Relaxed structures from a DFT study of an ordered monolayer of the sulfonic acid C12H26O3S (R-SO3H → RSO3* + ½ H2, R = dodecyl) on bare TiN(100)

They can include metastable forms, forms that only their symmetry keeps from distorting, and reference structures, such as a clean host or a free molecule. Many lattices were held, and may come from another functional. Learned potentials proposed many of the starting structures, and made any amorphous part.

A slab (24 C, 50 H, 20 N, 6 O, 2 S and 20 Ti atoms), relaxed in rev-vdW-DF2 with the first 20 atoms held:
122
Lattice="5.7992 3.3138 0 -3.3138 5.7992 0 0 0 42" pbc="T T F"
N 0 0 1
Ti -0.414 2.071 1
N 1.657 2.485 1
Ti 3.728 2.9 1
N -0.828 4.142 1
Ti 1.243 4.556 1
N 3.314 4.971 1
Ti -1.243 6.213 1
N 0.828 6.628 1
Ti 2.9 7.042 1
Ti 0 0 3.112
N -0.414 2.071 3.112
Ti 1.657 2.485 3.112
N 3.728 2.9 3.112
Ti -0.828 4.142 3.112
N 1.243 4.557 3.112
Ti 3.314 4.971 3.112
N -1.243 6.213 3.112
Ti 0.828 6.628 3.112
N 2.9 7.042 3.112
Ti -0.433 2.077 5.223
N 1.659 2.485 5.244
Ti 3.754 2.893 5.235
Ti 1.245 4.579 5.225
Ti -1.247 6.191 5.234
Ti 2.897 7.045 5.24
N 0.002 0.003 5.266
N -0.828 4.141 5.258
N 3.312 4.969 5.251
N 0.825 6.629 5.269
Ti 1.662 2.486 7.229
N -0.397 2.091 7.293
N 3.716 2.883 7.331
N 1.258 4.533 7.301
N -1.256 6.23 7.331
Ti 5.785 3.317 7.385
Ti -0.835 4.15 7.371
Ti 3.321 4.981 7.353
Ti 0.829 6.605 7.395
N 2.896 7.047 7.35
O -0.755 4.323 9.433
O 3.546 4.966 9.38
O 5.577 3.557 9.463
O 0.791 6.246 9.454
S 4.332 3.988 10.199
S 0.143 5.183 10.283
O 3.534 2.89 10.676
H -1.4 6.848 10.826
O 1.063 4.385 11.063
H -0.127 2.327 11.194
C -0.939 6.041 11.414
C -0.875 1.618 11.583
H -1.716 5.306 11.682
H 3.346 6.398 11.66
H -0.37 0.877 12.225
C 3.804 5.651 12.333
H 0.72 7.102 12.299
H 3.002 4.941 12.596
C -0.191 6.583 12.634
H 1.875 2.538 12.708
H -0.551 3.619 13.31
H 0.127 5.745 13.278
C 2.238 1.764 13.407
C -1.428 3.006 13.588
H 2.959 7.962 13.652
H 1.343 1.233 13.789
H 3.823 3.004 14.201
H -1.042 2.225 14.273
C 3.361 7.187 14.337
C 2.942 2.448 14.578
H 1.632 4.166 14.616
H 2.489 6.574 14.636
C 2.012 3.404 15.326
H -0.941 5.132 15.257
H 0.025 7.488 15.281
H 0.127 0.434 15.627
C -1.829 4.549 15.566
H 1.119 2.845 15.67
H 3.533 4.686 16.185
H -1.448 3.77 16.257
C -2.792 5.464 16.32
C 2.655 4.103 16.523
H 1.297 5.788 16.573
H 2.128 8.196 16.656
H 3.051 3.341 17.224
H -1.258 6.724 17.181
C 1.689 5.022 17.272
C -2.145 6.154 17.521
H -0.154 2.068 17.583
H 0.808 4.437 17.6
H -1.756 5.385 18.218
H 3.197 6.3 18.159
C 0.226 1.291 18.277
C 2.313 5.716 18.483
H 0.971 7.411 18.528
H 5.134 4.039 18.61
H 1.774 2.528 19.14
H 2.7 4.949 19.183
C 1.342 6.634 19.225
C 0.885 1.964 19.48
H 0.449 6.055 19.527
H -0.43 3.682 19.571
H 1.27 1.183 20.166
H 2.858 7.868 20.156
C -0.043 2.9 20.255
H 3.961 3.232 20.451
C 1.951 7.309 20.454
H -0.932 2.338 20.601
H 1.517 4.132 21.104
C 4.296 2.455 21.165
H 2.295 6.533 21.167
H 0.073 7.696 21.45
C 0.632 3.569 21.453
H -0.694 5.298 21.563
H 0.001 0.384 22.147
H 1.019 2.789 22.136
C -0.304 4.503 22.22
C 4.895 3.122 22.402
H -1.172 3.954 22.621
H 4.179 3.813 22.876
H 0.208 4.991 23.065
H 1.87 8.169 23.155

A slab (24 C, 50 H, 20 N, 6 O, 2 S and 20 Ti atoms), relaxed in rev-vdW-DF2 with the first 20 atoms held:
122
Lattice="0 10.77 0 -4.1423 -0.8285 0 0 0 42" pbc="T T F"
Ti -2.071 -0.414 1
N 0 0 1
N -2.485 1.657 1
Ti -0.414 2.071 1
Ti -2.9 3.728 1
N -0.828 4.142 1
N -3.314 5.799 1
Ti -1.243 6.213 1
Ti -3.728 7.87 1
N -1.657 8.285 1
N -2.071 -0.414 3.112
Ti 0 0 3.112
Ti -2.485 1.657 3.112
N -0.414 2.071 3.112
N -2.9 3.728 3.112
Ti -0.828 4.142 3.112
Ti -3.314 5.799 3.112
N -1.243 6.214 3.112
N -3.728 7.87 3.112
Ti -1.657 8.285 3.112
N -4.14 -0.827 5.232
Ti -2.068 -0.412 5.224
Ti -0.416 2.095 5.219
Ti -2.906 3.736 5.248
Ti -1.248 6.207 5.244
Ti -3.723 7.848 5.219
N -1.656 8.283 5.249
N -2.485 1.662 5.25
N -0.833 4.148 5.268
N -3.319 5.794 5.274
Ti -4.136 -0.827 7.221
N -2.065 -0.41 7.337
N -0.391 2.053 7.293
N -2.92 3.735 7.336
N -1.262 6.202 7.326
N -3.722 7.897 7.294
Ti -2.475 1.649 7.35
Ti -0.836 4.131 7.383
Ti -3.333 5.811 7.403
Ti -1.66 8.299 7.355
O -2.266 1.757 9.403
O -1.497 8.225 9.375
O -0.906 3.818 9.454
O -3.568 6.068 9.476
S -1.638 2.807 10.281
S -0.371 7.772 10.258
H -3.907 0.585 10.567
H -1.459 5.832 10.933
O -3.886 8.067 10.924
O -2.58 3.423 11.188
C -0.454 1.911 11.266
C -1.114 6.721 11.483
H -1.599 0.114 11.645
H -4.039 1.869 11.798
H -1.994 7.292 11.82
C -1.122 0.925 12.221
H -3.384 5.115 12.204
C -0.164 6.366 12.621
H -3.436 9.784 12.607
H -1.912 1.442 12.794
H -1.268 4.536 12.928
C -0.097 0.326 13.188
H -4.036 6.446 13.186
C -0.808 5.326 13.546
H -1.209 9.283 13.535
H -3.769 0.309 13.776
H -3.146 3.389 13.93
H -1.641 5.791 14.109
C -0.712 10.069 14.135
C -3.964 3.849 14.515
H -3.041 8.114 14.474
H -1.512 -0.222 14.733
H -0.971 2.863 14.762
H -3.488 4.621 15.149
C -3.838 8.593 15.075
C -0.471 3.616 15.403
H -0.822 7.61 15.423
H -2.837 1.6 15.733
H -3.334 9.378 15.67
H -1.278 4.08 16.001
C -0.309 8.388 16.019
C -3.63 2.084 16.336
H -2.645 6.417 16.343
H -0.659 1.115 16.624
H -1.101 8.871 16.624
C -3.438 6.895 16.95
H -3.114 2.838 16.959
C -0.14 1.871 17.244
H -0.433 5.913 17.28
H -2.514 -0.157 17.579
H -2.927 7.67 17.552
H -0.932 2.358 17.845
C -4.056 5.854 17.882
C -3.298 0.344 18.18
H -2.266 4.683 18.191
H -0.701 7.165 18.493
H -0.338 10.161 18.502
H -2.769 1.104 18.785
C -3.044 5.176 18.804
C -3.951 -0.678 19.109
H -0.062 4.216 19.161
H -2.514 5.947 19.395
H -2.177 8.904 19.453
H -0.594 0.652 19.708
C -3.665 4.152 19.753
H -1.875 2.98 20.036
C -2.97 9.394 20.05
H -4.141 7.606 20.333
H -0.292 5.477 20.375
C -2.648 3.463 20.662
H -2.454 10.153 20.669
H -3.788 1.637 21.043
C -3.632 8.36 20.96
H -2.118 4.23 21.255
H -1.861 7.143 21.361
H -0.287 9.681 21.544
C -3.26 2.426 21.603
C -2.666 7.657 21.913
H -2.486 1.94 22.22
H -3.991 2.89 22.287
H -3.187 6.9 22.523
H -2.188 8.374 22.601

A slab (24 C, 50 H, 20 N, 6 O, 2 S and 20 Ti atoms), relaxed in rev-vdW-DF2 with the first 20 atoms held:
122
Lattice="5.7992 3.3138 0 -3.3138 5.7992 0 0 0 42" pbc="T T F"
N 0 0 1
Ti -0.414 2.071 1
N 1.657 2.485 1
Ti 3.728 2.9 1
N -0.828 4.142 1
Ti 1.243 4.556 1
N 3.314 4.971 1
Ti -1.243 6.213 1
N 0.828 6.628 1
Ti 2.9 7.042 1
Ti 0 0 3.112
N -0.414 2.071 3.112
Ti 1.657 2.485 3.112
N 3.728 2.9 3.112
Ti -0.828 4.142 3.112
N 1.243 4.557 3.112
Ti 3.314 4.971 3.112
N -1.243 6.213 3.112
Ti 0.828 6.628 3.112
N 2.9 7.042 3.112
Ti -0.421 2.066 5.241
N 1.656 2.479 5.234
Ti 3.734 2.898 5.23
Ti 1.24 4.561 5.211
Ti -1.241 6.207 5.239
Ti 2.901 7.047 5.25
N -0.828 4.138 5.271
N 3.312 4.973 5.272
N -3.312 5.799 5.261
N 0.83 6.632 5.266
N 1.241 4.557 7.204
N -0.434 2.067 7.339
Ti 1.656 2.421 7.299
N 3.712 2.91 7.304
Ti 0.001 0.006 7.376
Ti -0.789 4.153 7.368
Ti 3.272 4.961 7.356
N -1.231 6.207 7.361
Ti 0.835 6.683 7.378
N 2.921 7.037 7.357
O 1.582 2.486 9.406
O 5.672 3.257 9.439
O -0.059 4.294 9.491
O 2.454 4.762 9.518
O 0.97 7.027 9.523
S 1.324 3.868 9.887
S 1.628 8.094 10.33
H -1.935 4.489 10.974
H 2.956 6.277 11.111
O 4.039 2.968 11.242
C 2.935 7.35 11.354
C 1.27 3.875 11.659
H -0.418 2.51 11.8
H 0.74 4.814 11.882
H 2.315 3.946 11.986
H 1.157 1.766 12.121
C 0.56 2.68 12.284
H 0.741 6.752 12.798
C 2.713 7.646 12.841
H 2.499 8.72 12.956
H -2.134 4.144 13.368
C 1.595 6.824 13.496
H 1.956 5.793 13.672
C 0.366 2.975 13.777
H -0.053 3.994 13.872
H 4.37 5.086 13.864
H 1.352 3.013 14.282
C -0.561 2.008 14.512
H 3.945 2.603 14.603
H -0.048 1.047 14.694
H -0.779 6.299 14.776
C 1.077 7.411 14.81
C 0.04 6.516 15.493
H 1.922 7.592 15.505
H -1.539 3.571 15.634
H 0.502 5.538 15.732
C -1.066 2.589 15.833
H 2.904 4.755 15.861
H 2.259 2.275 16.523
H -0.207 2.8 16.5
C 3.731 5.006 16.556
H 4.212 4.044 16.815
H -2.371 5.93 16.764
C -0.559 7.116 16.767
C -1.556 6.192 17.469
H 0.259 7.37 17.471
H 2.663 6.603 17.55
H -1.057 5.236 17.722
H 1.325 4.479 17.839
C 3.148 5.644 17.816
H 0.642 1.948 18.485
C 2.142 4.75 18.539
H 3.972 5.905 18.51
C 1.15 0.997 18.737
H 5.15 3.11 18.741
H 2.63 3.796 18.815
H 1.964 1.268 19.438
C -3.151 5.867 19.444
H 1.036 6.339 19.501
H -2.642 4.916 19.696
H -0.25 4.186 19.837
C 1.542 5.397 19.786
C 0.556 4.497 20.531
H 4.846 4.933 20.465
H 2.361 5.69 20.473
H 3.546 2.787 20.674
C 5.347 3.978 20.712
H 1.067 3.564 20.838
H 0.355 0.922 21.427
C 4.349 3.041 21.393
H -0.579 6.091 21.45
H 1.538 7.886 21.632
H -1.872 3.935 21.817
C -0.069 5.16 21.76
C -1.056 4.25 22.489
H 3.201 4.567 22.453
H 0.734 5.47 22.455
C 3.731 3.624 22.663
H -0.559 3.335 22.852
H 3.009 2.926 23.117
H 4.507 3.841 23.416
H -1.513 4.753 23.356

A slab (12 C, 25 H, 12 N, 3 O, 1 S and 12 Ti atoms), relaxed in rev-vdW-DF2 with the first 12 atoms held:
65
Lattice="-3.3138 5.7992 0 -4.1423 -0.8285 0 0 0 42" pbc="T T F"
Ti -2.071 -0.414 1
N 0 0 1
Ti -4.557 1.243 1
N -2.485 1.657 1
N -4.971 3.314 1
Ti -2.9 3.728 1
N -2.071 -0.414 3.112
Ti 0 0 3.112
N -4.557 1.243 3.112
Ti -2.485 1.657 3.112
Ti -4.971 3.314 3.112
N -2.9 3.728 3.112
Ti -2.077 -0.395 5.231
Ti -4.549 1.223 5.234
N -4.971 3.313 5.249
Ti -2.899 3.727 5.246
N -2.484 1.662 5.262
N -3.314 5.793 5.26
Ti -4.969 3.312 7.246
N -4.543 1.261 7.32
N -5.396 5.366 7.317
Ti -0.004 0 7.371
Ti -2.482 1.657 7.377
N -2.899 3.728 7.374
O -0.219 0.138 9.427
O -2.271 1.509 9.441
S -1.179 0.927 10.285
H -5.764 4.807 10.668
O -4.68 1.095 11.112
C -1.897 -0.318 11.339
H -3.441 4.252 11.464
H -2.628 0.221 11.962
C -4.156 4.737 12.152
H -5.411 3.002 12.396
H -3.587 5.449 12.775
H -3.051 2.403 13.023
C -4.798 3.661 13.032
H -4.956 1.015 13.84
C -3.765 2.807 13.764
H -5.484 4.133 13.762
H -3.171 3.441 14.449
C -4.385 1.648 14.544
H -2.606 0.417 14.568
C -3.36 0.793 15.287
H -5.125 2.041 15.269
H -3.678 5.587 15.324
C -3.975 -0.385 16.041
H -2.798 1.429 15.997
H -5.489 4.216 16.142
H -0.611 0.819 16.732
H -3.267 3.574 16.845
C -6.274 4.585 16.828
C -2.752 4.231 17.572
H -5.752 5.239 17.553
H -5.093 2.21 17.692
H -3.541 4.6 18.253
H -2.902 1.586 18.361
C -5.886 2.577 18.371
C -2.375 2.218 19.098
H -5.377 3.231 19.105
H -0.59 0.963 19.22
H -3.157 2.59 19.785
C -1.379 1.361 19.879
H -1.88 0.504 20.358
H -5.024 1.117 20.671
